Relaxed surfaces of ZrTi3Sb2 (I4mm)

Miller indices refer to the conventional cell with roughly a = 4.0 Å, c = 15.2 Å. A slab's termination, or an adsorbate's site, needn't be the most stable one. Unless it was free, the lattice is the bulk crystal's, which may come from another functional.

A (001) slab (4 Sb, 6 Ti and 2 Zr atoms), relaxed in r2SCAN with the first 4 atoms held:
12
Lattice="3.9446 0 0 0 3.9446 0 0 0 28.0123" pbc="T T F"
Sb 1.972 1.972 12.264
Ti 0 0 12.886
Zr 1.972 1.972 15.126
Sb 0 0 15.806
Zr 0 0 7.881
Sb 1.972 1.972 8.112
Ti 1.972 0 10.226
Ti 0 1.972 10.226
Ti 1.972 0 17.891
Ti 0 1.972 17.891
Sb 0 0 20.029
Ti 1.972 1.972 19.965

A (112) slab (10 Sb, 15 Ti and 5 Zr atoms), relaxed in r2SCAN with the first 8 atoms held:
30
Lattice="5.5785 0 0 0 8.1204 0 0 0 26.6946" pbc="T T F"
Sb 0 5.875 11.336
Sb 0 1.591 12.739
Ti 2.789 2.175 12.953
Ti 1.395 7.332 13.354
Ti 4.184 7.332 13.354
Zr 0 4.279 13.722
Sb 2.789 4.917 13.955
Sb 2.789 0.633 15.359
Sb 0 3.641 7.38
Ti 2.789 4.161 8.105
Ti 1.317 1.314 8.251
Ti 4.262 1.314 8.251
Sb 2.789 6.979 8.361
Zr 0 6.321 8.55
Sb 2.789 2.556 10.258
Ti 0 3.158 10.26
Ti 1.409 0.155 10.736
Ti 4.17 0.155 10.736
Zr 2.789 5.34 11.001
Ti 0 1.166 15.64
Ti 1.383 6.39 15.979
Ti 4.195 6.39 15.979
Zr 2.789 3.299 16.454
Sb 0 3.954 16.513
Ti 2.789 0.168 18.059
Sb 0 7.702 18.204
Ti 1.481 5.276 18.505
Ti 4.097 5.276 18.505
Zr 0 2.363 18.786
Sb 2.789 2.844 19.443

A (116) slab (12 Sb, 18 Ti and 6 Zr atoms), relaxed in r2SCAN with the first 14 atoms held:
36
Lattice="5.5785 0 0 0 11.3217 0 0 0 26.4961" pbc="T T F"
Zr 0 7.192 11.258
Ti 0 3.621 11.481
Sb 2.789 7.65 11.76
Ti 1.395 10.069 12.344
Ti 4.184 10.069 12.344
Sb 0 1.141 12.9
Zr 2.789 5.131 13.137
Ti 2.789 1.56 13.36
Sb 0 5.588 13.639
Ti 1.395 8.008 14.223
Ti 4.184 8.008 14.223
Sb 2.789 10.401 14.779
Zr 0 3.069 15.015
Ti 0 10.82 15.238
Sb 2.789 0.747 7.662
Zr 0 0.437 7.902
Ti 1.341 2.966 8.774
Ti 4.237 2.966 8.774
Sb 0 5.382 9.034
Zr 2.789 9.607 9.522
Sb 0 9.668 9.807
Ti 2.789 5.522 9.936
Ti 1.408 0.779 10.427
Ti 4.17 0.779 10.427
Sb 2.789 3.129 11.127
Sb 2.789 3.526 15.448
Ti 1.41 5.954 16.12
Ti 4.168 5.954 16.12
Sb 0 8.426 16.749
Zr 2.789 1.095 16.764
Ti 2.789 8.3 16.823
Sb 0 1.277 17.544
Ti 1.344 3.802 17.827
Ti 4.234 3.802 17.827
Ti 0 6.267 18.449
Sb 2.789 6.092 18.799

A (001) slab with H added as an adsorbate (1 H, 16 Sb, 24 Ti and 8 Zr atoms), relaxed in r2SCAN with the first 24 atoms held:
49
Lattice="7.8892 0 0 0 7.8892 0 0 0 28.0123" pbc="T T F"
Sb 0 0 6.733
Sb 3.945 0 6.733
Sb 0 3.945 6.733
Sb 3.945 3.945 6.733
Ti 1.972 1.972 6.797
Ti 5.917 1.972 6.797
Ti 1.972 5.917 6.797
Ti 5.917 5.917 6.797
Ti 1.972 0 8.871
Ti 5.917 0 8.871
Ti 0 1.972 8.871
Ti 3.945 1.972 8.871
Ti 1.972 3.945 8.871
Ti 5.917 3.945 8.871
Ti 0 5.917 8.871
Ti 3.945 5.917 8.871
Sb 0 0 10.957
Sb 3.945 0 10.957
Sb 0 3.945 10.957
Sb 3.945 3.945 10.957
Zr 1.972 1.972 11.636
Zr 5.917 1.972 11.636
Zr 1.972 5.917 11.636
Zr 5.917 5.917 11.636
Ti 0 0.039 13.895
Ti 0 3.929 13.888
Ti 3.945 3.985 13.882
Ti 3.945 7.868 13.879
Sb 1.996 1.975 14.497
Sb 5.894 1.975 14.497
Sb 1.94 5.921 14.504
Sb 5.949 5.921 14.504
Ti 3.945 6.242 16.42
Ti 1.657 0.043 16.512
Ti 6.232 0.043 16.512
Ti 0 2.281 16.497
Ti 2.255 3.915 16.513
Ti 5.635 3.915 16.513
Ti 3.945 1.704 16.583
Ti 0 5.619 16.567
Sb 2.1 5.895 18.472
Sb 5.789 5.895 18.472
Sb 1.831 1.962 18.676
Sb 6.058 1.962 18.676
Zr 3.945 0.073 18.933
Zr 3.945 3.824 18.966
Zr 0 4.148 19.196
Zr 0 7.624 19.169
H 0 5.893 20.335

A (001) slab with H added as an adsorbate (1 H, 16 Sb, 24 Ti and 8 Zr atoms), relaxed in r2SCAN with the first 24 atoms held:
49
Lattice="7.8892 0 0 0 7.8892 0 0 0 28.0123" pbc="T T F"
Sb 0 0 6.733
Sb 3.945 0 6.733
Sb 0 3.945 6.733
Sb 3.945 3.945 6.733
Ti 1.972 1.972 6.797
Ti 5.917 1.972 6.797
Ti 1.972 5.917 6.797
Ti 5.917 5.917 6.797
Ti 1.972 0 8.871
Ti 5.917 0 8.871
Ti 0 1.972 8.871
Ti 3.945 1.972 8.871
Ti 1.972 3.945 8.871
Ti 5.917 3.945 8.871
Ti 0 5.917 8.871
Ti 3.945 5.917 8.871
Sb 0 0 10.957
Sb 3.945 0 10.957
Sb 0 3.945 10.957
Sb 3.945 3.945 10.957
Zr 1.972 1.972 11.636
Zr 5.917 1.972 11.636
Zr 1.972 5.917 11.636
Zr 5.917 5.917 11.636
Ti 0 0 13.906
Ti 3.945 0 13.873
Ti 0 3.945 13.873
Ti 3.945 3.945 13.886
Sb 1.976 1.976 14.497
Sb 5.913 1.976 14.497
Sb 1.976 5.913 14.497
Sb 5.913 5.913 14.497
Ti 1.967 0 16.522
Ti 5.923 0 16.522
Ti 0 1.967 16.522
Ti 3.945 1.957 16.54
Ti 1.957 3.945 16.54
Ti 5.932 3.945 16.54
Ti 0 5.923 16.522
Ti 3.945 5.932 16.54
Sb 1.943 1.943 18.63
Sb 5.946 1.943 18.63
Sb 1.943 5.946 18.63
Sb 5.946 5.946 18.63
Zr 3.945 3.945 18.854
Zr 3.945 0 18.951
Zr 0 3.945 18.951
Zr 0 0 19.37
H 0 0 21.272

A (001) slab (16 Sb, 24 Ti and 8 Zr atoms), relaxed in r2SCAN with the first 24 atoms held:
48
Lattice="7.8892 0 0 0 7.8892 0 0 0 28.0123" pbc="T T F"
Sb 0 0 6.733
Sb 3.945 0 6.733
Sb 0 3.945 6.733
Sb 3.945 3.945 6.733
Ti 1.972 1.972 6.797
Ti 5.917 1.972 6.797
Ti 1.972 5.917 6.797
Ti 5.917 5.917 6.797
Ti 1.972 0 8.871
Ti 5.917 0 8.871
Ti 0 1.972 8.871
Ti 3.945 1.972 8.871
Ti 1.972 3.945 8.871
Ti 5.917 3.945 8.871
Ti 0 5.917 8.871
Ti 3.945 5.917 8.871
Sb 0 0 10.957
Sb 3.945 0 10.957
Sb 0 3.945 10.957
Sb 3.945 3.945 10.957
Zr 1.972 1.972 11.636
Zr 5.917 1.972 11.636
Zr 1.972 5.917 11.636
Zr 5.917 5.917 11.636
Ti 0 3.936 13.885
Ti 3.945 3.939 13.884
Ti 0 7.886 13.886
Ti 3.945 7.88 13.884
Sb 1.975 1.967 14.499
Sb 5.914 1.967 14.499
Sb 1.972 5.912 14.499
Sb 5.917 5.912 14.499
Ti 3.945 1.711 16.524
Ti 0 2.236 16.518
Ti 2.234 3.94 16.521
Ti 5.655 3.94 16.521
Ti 0 5.648 16.519
Ti 3.945 6.171 16.52
Ti 1.709 7.886 16.519
Ti 6.181 7.886 16.519
Sb 1.97 1.969 18.626
Sb 5.919 1.969 18.626
Sb 1.972 5.914 18.626
Sb 5.917 5.914 18.626
Zr 0 3.943 18.924
Zr 3.945 3.941 18.921
Zr 0 7.884 18.925
Zr 3.945 7.886 18.92
